Relaxed crystal structures

ZnSeO4·H2O (C2/c), relaxed in r2SCAN+rVV10:
{"group": "C2/c", "cell": {"a": 6.969, "b": 8.001, "c": 7.572, "beta": 116.91}, "sites": [["Zn", "4c", 0.25, 0.25, 0], ["H", "8f", 0.081, 0.0469, 0.7016], ["Se", "4e", 0, 0.4122, 0.25], ["O", "4e", 0, 0.8799, 0.25], ["O", "8f", 0.0083, 0.2972, 0.0747], ["O", "8f", 0.2173, 0.4681, 0.8454]]}

Li2ZnGeO4 (Pc), relaxed in r2SCAN+rVV10:
{"group": "Pn", "cell": {"a": 6.301, "b": 5.404, "c": 5.007, "beta": 90.21}, "sites": [["Ge", "2a", 0, 0.8324, 0], ["Zn", "2a", 0.2474, 0.3349, 0.9957], ["Li", "2a", 0.7513, 0.3283, 0.9947], ["Li", "2a", 0.4998, 0.8354, 0.9942], ["O", "2a", 0.2296, 0.6798, 0.8847], ["O", "2a", 0.7701, 0.6771, 0.8886], ["O", "2a", -0.0005, 0.1398, 0.8856], ["O", "2a", 0.5002, 0.1742, 0.8517]]}

HgZnAsO4 (P-1), relaxed in r2SCAN+rVV10:
{"group": "P-1", "cell": {"a": 5.114, "b": 5.032, "c": 9.071, "alpha": 89.92, "beta": 101.41, "gamma": 120.32}, "sites": [["Hg", "2i", 0.7125, 0.3595, 0.4472], ["Zn", "2i", 0.3346, 0.6646, 0.0023], ["As", "2i", 0.0947, 0.0482, 0.1923], ["O", "2i", 0.2181, 0.1126, 0.384], ["O", "2i", 0.3826, 0.0361, 0.1295], ["O", "2i", 0.0632, 0.3526, 0.1318], ["O", "2i", 0.7472, 0.711, 0.1437]]}

HgZnBO3 (Cm), relaxed in r2SCAN+rVV10:
{"group": "Cm", "cell": {"a": 6.104, "b": 6.202, "c": 9.809, "beta": 112.61}, "sites": [["Zn", "4b", 0.25, 0.243, 0], ["B", "2a", 0.1192, 0, 0.203], ["B", "2a", 0.407, 0, 0.7978], ["Hg", "2a", 0.9549, 0, 0.4514], ["Hg", "2a", 0.6389, 0, 0.5618], ["O", "2a", 0.2741, 0, 0.1294], ["O", "2a", 0.8753, 0, 0.1195], ["O", "2a", 0.2051, 0, 0.3516], ["O", "2a", 0.3811, 0, 0.6549], ["O", "4b", 0.4215, 0.1932, 0.8735]]}

HgZnAsO4 (P-1), relaxed in r2SCAN:
{"group": "P-1", "cell": {"a": 5.119, "b": 5.047, "c": 9.429, "alpha": 89.96, "beta": 102.08, "gamma": 120.28}, "sites": [["Hg", "2i", 0.7127, 0.3593, 0.4431], ["Zn", "2i", 0.3346, 0.6653, 0.0022], ["As", "2i", 0.0998, 0.0508, 0.1858], ["O", "2i", 0.2205, 0.1141, 0.3717], ["O", "2i", 0.3874, 0.0386, 0.127], ["O", "2i", 0.0668, 0.3533, 0.1272], ["O", "2i", 0.7518, 0.7142, 0.1376]]}

HgZnAsO4 (C2/m), relaxed in r2SCAN+rVV10:
{"group": "C2/m", "cell": {"a": 5.118, "b": 8.612, "c": 10.156, "beta": 93.95}, "sites": [["Hg", "4i", 0.6858, 0, 0.4255], ["Zn", "4g", 0, 0.3341, 0], ["As", "4i", 0.0231, 0, 0.1668], ["O", "4i", 0.038, 0, 0.3352], ["O", "4i", 0.3376, 0, 0.1242], ["O", "8j", 0.8537, 0.1605, 0.1151]]}

HgZnAsO4 (P-1), relaxed in r2SCAN+rVV10:
{"group": "P-1", "cell": {"a": 5.26, "b": 4.868, "c": 8.901, "alpha": 93.67, "beta": 79.93, "gamma": 71.28}, "sites": [["Hg", "2i", 0.837, 0.2408, 0.481], ["Zn", "2i", 0.2453, 0.9058, 0.0613], ["As", "2i", 0.8136, 0.602, 0.1986], ["O", "2i", 0.643, 0.6337, 0.3841], ["O", "2i", 0.8836, 0.2517, 0.118], ["O", "2i", 0.6095, 0.8415, 0.1029], ["O", "2i", 0.1111, 0.6576, 0.2023]]}

HgZnAsO4 (P-1), relaxed in r2SCAN+rVV10:
{"group": "P-1", "cell": {"a": 5.687, "b": 5.31, "c": 8.993, "alpha": 95.99, "beta": 93.47, "gamma": 123.78}, "sites": [["Hg", "2i", 0.1622, 0.1289, 0.4024], ["Zn", "2i", 0.7752, 0.3782, 0.172], ["As", "2i", 0.4001, 0.6456, 0.1828], ["O", "2i", 0.2324, 0.465, 0.0082], ["O", "2i", 0.7089, -0.0074, 0.2], ["O", "2i", 0.4844, 0.4198, 0.2661], ["O", "2i", 0.1644, 0.6562, 0.2862]]}
